Relaxed structures from a DFT study of RuO4 adsorbed on AlN(0001), with NH2 on three in four of the top Al atoms and NH3 on the rest

They can include metastable forms and reference structures, such as a clean host or a free molecule. Learned potentials proposed many of the starting structures, and made any amorphous part.

A slab (Al48H36N60O4Ru), relaxed in r2SCAN+rVV10 with the first 57 atoms held:
149
Lattice="10.7517 0 0 -5.3759 9.3113 0 0 0 29" pbc="T T F"
H 1.787 0.009 5
H -0.886 1.552 5
H 1.786 3.095 5
H 7.163 3.113 5
H 4.49 4.656 5
H 1.787 6.216 5
H 7.163 6.199 5
H -0.885 7.759 5
H 1.787 9.303 5
N 7.169 0.002 6.022
N 4.48 1.552 6.023
N 9.854 1.552 6.022
N 1.793 3.106 6.022
N 7.169 3.103 6.022
N -0.896 4.656 6.023
N 4.478 4.656 6.022
N -3.583 6.209 6.023
N 1.793 6.206 6.022
N -0.897 7.76 6.023
N 4.48 7.759 6.023
N -3.583 9.31 6.023
Al 3.621 0.063 6.587
Al 0.896 1.552 6.617
Al 6.199 1.552 6.587
Al 3.62 3.041 6.587
Al -1.755 3.167 6.587
Al 0.823 4.656 6.587
Al 6.272 4.656 6.617
Al -1.755 6.144 6.587
Al 3.62 6.271 6.587
Al 0.896 7.76 6.617
Al 6.199 7.759 6.587
Al 3.621 9.248 6.587
N 3.584 0 8.482
N 8.96 0 8.482
N 0.896 1.552 8.482
N 6.272 1.552 8.482
N -1.792 3.104 8.482
N 3.584 3.104 8.482
N 0.896 4.656 8.482
N 6.272 4.656 8.482
N -1.792 6.207 8.482
N 3.584 6.207 8.482
N -4.48 7.759 8.482
N 0.896 7.759 8.482
Al 1.792 0 9.07
Al 7.168 0 9.07
Al -0.896 1.552 9.07
Al 4.48 1.552 9.07
Al 1.792 3.104 9.07
Al 7.168 3.104 9.07
Al -0.896 4.656 9.07
Al 4.48 4.656 9.07
Al -3.584 6.207 9.07
Al 1.792 6.207 9.07
Al -0.896 7.759 9.07
Al 4.48 7.759 9.07
N 1.79 0.007 10.945
N 7.162 6.203 10.946
N -0.889 7.756 10.945
N -0.893 1.549 10.952
N 4.48 1.554 10.958
N 1.786 3.104 10.95
N 7.169 3.109 10.952
N -0.895 4.654 10.958
N 4.484 4.652 10.951
N 1.794 6.212 10.951
N 4.478 7.759 10.958
N 1.789 9.31 10.951
Al -1.793 9.303 11.549
Al 8.954 0.003 11.568
Al 0.895 1.555 11.58
Al 6.279 1.556 11.564
Al 3.575 3.109 11.565
Al 8.96 3.097 11.569
Al 0.902 4.662 11.569
Al 6.27 4.654 11.585
Al -1.798 6.211 11.553
Al 3.585 6.199 11.568
Al -4.474 7.761 11.553
Al 0.899 7.759 11.581
N 6.276 1.563 13.448
N 3.563 3.101 13.448
N -1.805 6.212 13.428
N -4.471 7.767 13.43
N -1.791 9.297 13.424
N 0.896 1.554 13.459
N -1.784 3.096 13.453
N 0.9 4.675 13.454
N 6.27 4.655 13.464
N 3.597 6.193 13.453
N 0.9 7.76 13.459
N 3.573 9.308 13.453
Al 4.474 1.546 13.955
Al -0.901 4.665 13.975
Al 4.488 7.757 13.974
Al 1.8 0.005 14.052
Al 7.154 0.006 14.088
Al 9.859 1.539 14.09
Al 1.768 3.11 14.088
Al 7.177 3.112 14.092
Al 4.484 4.631 14.089
Al 1.809 6.225 14.088
Al 7.16 6.213 14.069
Al -0.893 7.748 14.056
N 1.852 0.088 15.92
N 7.018 0.06 15.932
N 9.884 1.384 15.933
N 4.406 1.472 15.88
N 1.579 3.172 15.927
N 7.287 3.207 15.935
N 4.519 4.437 15.93
N -0.953 4.75 15.906
N 7.024 6.223 15.925
N 1.943 6.364 15.929
N -0.846 7.642 15.913
N 4.573 7.746 15.905
H 3.498 1.034 16.142
H 5.182 0.889 16.212
H -1.855 4.363 16.215
H 7.045 5.257 16.246
H -0.881 5.753 16.18
H 5.399 7.17 16.177
H 4.697 8.713 16.225
H 1.035 0.598 16.251
H 4.494 2.42 16.258
H -0.183 4.192 16.284
H 3.696 7.363 16.27
H -0.041 8.161 16.259
H 9.054 1.072 16.416
H 7.947 2.628 16.431
H 1.753 4.062 16.373
H 3.664 4.174 16.399
H 2.59 5.756 16.412
H -1.638 8.052 16.389
H -3.573 8.512 16.404
H 7.117 0.918 16.452
H -0.375 2.078 16.48
H 1.888 2.437 16.549
H 6.434 3.31 16.469
H 5.034 5.08 16.516
H 1.121 6.495 16.504
H -2.991 6.671 16.456
H 1.944 8.582 16.488
O 2.881 1.57 18.596
O -2.48 8.135 18.582
O 5.277 0.205 18.666
Ru 3.669 0.198 19.195
O 3.606 0.183 20.879

A slab (Al48H36N60O4Ru), relaxed in r2SCAN+rVV10 with the first 57 atoms held:
149
Lattice="10.7517 0 0 -5.3759 9.3113 0 0 0 29" pbc="T T F"
H 1.787 0.009 5
H -0.886 1.552 5
H 1.786 3.095 5
H 7.163 3.113 5
H 4.49 4.656 5
H 1.787 6.216 5
H 7.163 6.199 5
H -0.885 7.759 5
H 1.787 9.303 5
N 7.169 0.002 6.022
N 4.48 1.552 6.023
N 9.854 1.552 6.022
N 1.793 3.106 6.022
N 7.169 3.103 6.022
N -0.896 4.656 6.023
N 4.478 4.656 6.022
N -3.583 6.209 6.023
N 1.793 6.206 6.022
N -0.897 7.76 6.023
N 4.48 7.759 6.023
N -3.583 9.31 6.023
Al 3.621 0.063 6.587
Al 0.896 1.552 6.617
Al 6.199 1.552 6.587
Al 3.62 3.041 6.587
Al -1.755 3.167 6.587
Al 0.823 4.656 6.587
Al 6.272 4.656 6.617
Al -1.755 6.144 6.587
Al 3.62 6.271 6.587
Al 0.896 7.76 6.617
Al 6.199 7.759 6.587
Al 3.621 9.248 6.587
N 3.584 0 8.482
N 8.96 0 8.482
N 0.896 1.552 8.482
N 6.272 1.552 8.482
N -1.792 3.104 8.482
N 3.584 3.104 8.482
N 0.896 4.656 8.482
N 6.272 4.656 8.482
N -1.792 6.207 8.482
N 3.584 6.207 8.482
N -4.48 7.759 8.482
N 0.896 7.759 8.482
Al 1.792 0 9.07
Al 7.168 0 9.07
Al -0.896 1.552 9.07
Al 4.48 1.552 9.07
Al 1.792 3.104 9.07
Al 7.168 3.104 9.07
Al -0.896 4.656 9.07
Al 4.48 4.656 9.07
Al -3.584 6.207 9.07
Al 1.792 6.207 9.07
Al -0.896 7.759 9.07
Al 4.48 7.759 9.07
N 1.791 0.007 10.946
N 7.163 6.203 10.945
N -0.889 7.757 10.946
N -0.892 1.548 10.952
N 4.48 1.553 10.957
N 1.786 3.103 10.952
N 7.169 3.107 10.951
N -0.894 4.654 10.957
N 4.482 4.651 10.95
N 1.793 6.212 10.951
N 4.478 7.759 10.957
N 1.788 9.309 10.952
Al 8.954 0.003 11.569
Al 0.895 1.553 11.584
Al 6.276 1.554 11.566
Al 3.575 3.105 11.567
Al 8.961 3.097 11.566
Al 0.903 4.661 11.569
Al 6.27 4.654 11.576
Al -1.796 6.211 11.552
Al 3.585 6.2 11.566
Al -4.474 7.763 11.551
Al 0.898 7.759 11.584
Al -1.792 9.304 11.555
N -1.802 6.211 13.426
N -4.471 7.767 13.426
N -1.79 9.298 13.431
N 0.895 1.553 13.464
N 6.272 1.561 13.451
N -1.783 3.096 13.45
N 3.565 3.097 13.452
N 0.901 4.674 13.455
N 6.271 4.654 13.452
N 3.598 6.194 13.45
N 0.898 7.758 13.462
N 3.573 9.307 13.454
Al 4.473 1.544 13.979
Al -0.9 4.663 13.976
Al 7.16 6.213 14.048
Al 4.49 7.758 13.974
Al 1.8 0.002 14.065
Al 7.155 0.004 14.094
Al 9.858 1.539 14.093
Al 1.769 3.109 14.09
Al 7.179 3.111 14.073
Al 4.486 4.631 14.074
Al 1.811 6.224 14.089
Al -0.896 7.749 14.065
N 1.87 0.086 15.924
N 7.005 0.057 15.935
N 4.409 1.448 15.911
N 9.879 1.389 15.936
N 1.589 3.158 15.931
N 7.261 3.196 15.919
N 4.527 4.456 15.915
N -0.925 4.75 15.908
N 7.062 6.201 15.911
N 1.959 6.358 15.929
N -0.848 7.626 15.923
N 4.583 7.757 15.907
H 5.192 0.859 16.223
H 3.504 0.996 16.172
H 7.052 5.224 16.203
H -0.842 5.757 16.173
H 5.41 7.205 16.202
H -0.023 8.128 16.248
H 4.688 8.733 16.215
H 1.024 0.547 16.252
H 4.496 2.374 16.33
H -0.146 4.193 16.271
H -1.808 4.382 16.268
H 3.713 7.365 16.28
H 7.151 0.924 16.431
H 9.039 1.109 16.421
H 7.951 2.683 16.448
H 6.389 3.259 16.428
H 1.795 4.019 16.416
H 3.682 4.145 16.373
H 2.612 5.746 16.398
H -2.902 6.6 16.407
H -1.613 8.071 16.416
H -3.511 8.505 16.405
H -0.362 2.073 16.479
H 1.873 2.379 16.51
H 4.968 5.159 16.494
H 1.145 6.481 16.516
H 1.974 8.587 16.478
O 7.942 4.456 18.639
O 5.561 5.841 18.595
O 5.558 3.082 18.711
Ru 6.354 4.485 19.221
O 6.358 4.568 20.905

A slab (Al48H36N60O4Ru), relaxed in r2SCAN+rVV10 with the first 57 atoms held:
149
Lattice="10.7517 0 0 -5.3759 9.3113 0 0 0 29" pbc="T T F"
H 1.787 0.009 5
H -0.886 1.552 5
H 1.786 3.095 5
H 7.163 3.113 5
H 4.49 4.656 5
H 1.787 6.216 5
H 7.163 6.199 5
H -0.885 7.759 5
H 1.787 9.303 5
N 7.169 0.002 6.022
N 4.48 1.552 6.023
N 9.854 1.552 6.022
N 1.793 3.106 6.022
N 7.169 3.103 6.022
N -0.896 4.656 6.023
N 4.478 4.656 6.022
N -3.583 6.209 6.023
N 1.793 6.206 6.022
N -0.897 7.76 6.023
N 4.48 7.759 6.023
N -3.583 9.31 6.023
Al 3.621 0.063 6.587
Al 0.896 1.552 6.617
Al 6.199 1.552 6.587
Al 3.62 3.041 6.587
Al -1.755 3.167 6.587
Al 0.823 4.656 6.587
Al 6.272 4.656 6.617
Al -1.755 6.144 6.587
Al 3.62 6.271 6.587
Al 0.896 7.76 6.617
Al 6.199 7.759 6.587
Al 3.621 9.248 6.587
N 3.584 0 8.482
N 8.96 0 8.482
N 0.896 1.552 8.482
N 6.272 1.552 8.482
N -1.792 3.104 8.482
N 3.584 3.104 8.482
N 0.896 4.656 8.482
N 6.272 4.656 8.482
N -1.792 6.207 8.482
N 3.584 6.207 8.482
N -4.48 7.759 8.482
N 0.896 7.759 8.482
Al 1.792 0 9.07
Al 7.168 0 9.07
Al -0.896 1.552 9.07
Al 4.48 1.552 9.07
Al 1.792 3.104 9.07
Al 7.168 3.104 9.07
Al -0.896 4.656 9.07
Al 4.48 4.656 9.07
Al -3.584 6.207 9.07
Al 1.792 6.207 9.07
Al -0.896 7.759 9.07
Al 4.48 7.759 9.07
N 1.791 0.005 10.945
N 7.163 6.203 10.947
N -0.889 7.757 10.947
N -0.894 1.549 10.951
N 4.481 1.553 10.957
N 1.787 3.103 10.951
N 7.168 3.108 10.952
N -0.896 4.655 10.956
N 4.484 4.653 10.95
N 1.794 6.214 10.95
N 4.478 7.758 10.958
N 1.788 9.309 10.953
Al 8.953 0.002 11.568
Al 0.894 1.552 11.574
Al 6.279 1.555 11.569
Al 3.579 3.107 11.562
Al 8.96 3.098 11.568
Al 0.901 4.664 11.562
Al 6.271 4.654 11.585
Al -1.798 6.212 11.555
Al 3.585 6.199 11.569
Al -4.474 7.761 11.554
Al 0.898 7.759 11.585
Al -1.792 9.304 11.554
N 0.894 1.551 13.45
N 3.568 3.099 13.445
N 0.9 4.678 13.444
N -1.803 6.212 13.431
N -4.47 7.768 13.43
N -1.792 9.3 13.43
N 6.276 1.563 13.454
N -1.782 3.098 13.452
N 6.27 4.654 13.464
N 3.596 6.192 13.454
N 0.898 7.758 13.466
N 3.574 9.307 13.453
Al 4.474 1.545 13.972
Al -0.897 4.665 13.976
Al 4.488 7.757 13.974
Al 1.798 0.006 14.059
Al 7.156 0.004 14.093
Al 9.86 1.54 14.084
Al 1.768 3.111 14.05
Al 7.179 3.113 14.095
Al 4.485 4.631 14.091
Al 1.809 6.222 14.091
Al 7.16 6.213 14.066
Al -0.898 7.751 14.067
N 1.84 0.113 15.924
N 7.016 0.054 15.937
N 9.875 1.389 15.927
N 4.433 1.479 15.902
N 1.596 3.152 15.889
N 7.3 3.215 15.936
N 4.541 4.447 15.932
N -0.94 4.758 15.909
N 7.04 6.233 15.925
N 1.93 6.344 15.932
N -0.856 7.649 15.926
N 4.581 7.735 15.906
H 0.997 0.587 16.247
H 5.22 0.898 16.216
H 3.541 1.049 16.206
H -1.839 4.367 16.22
H 7.075 5.267 16.248
H -0.877 5.764 16.178
H 5.42 7.173 16.173
H -0.033 8.158 16.245
H 4.691 8.7 16.236
H 4.531 2.431 16.269
H -0.174 4.214 16.307
H 3.716 7.333 16.276
H 7.168 0.917 16.437
H 9.043 1.053 16.391
H 1.909 2.362 16.436
H 7.966 2.642 16.433
H 1.802 4.017 16.368
H 3.695 4.231 16.438
H -2.942 6.678 16.408
H -1.621 8.098 16.415
H -3.528 8.551 16.437
H -0.418 2.081 16.503
H 6.451 3.321 16.477
H 5.084 5.094 16.489
H 2.567 5.762 16.456
H 1.114 6.52 16.504
H 1.974 8.579 16.477
O 2.72 1.778 18.625
O 0.159 2.79 18.636
O 2.321 4.51 18.683
Ru 1.73 3.015 19.221
O 1.724 2.974 20.905
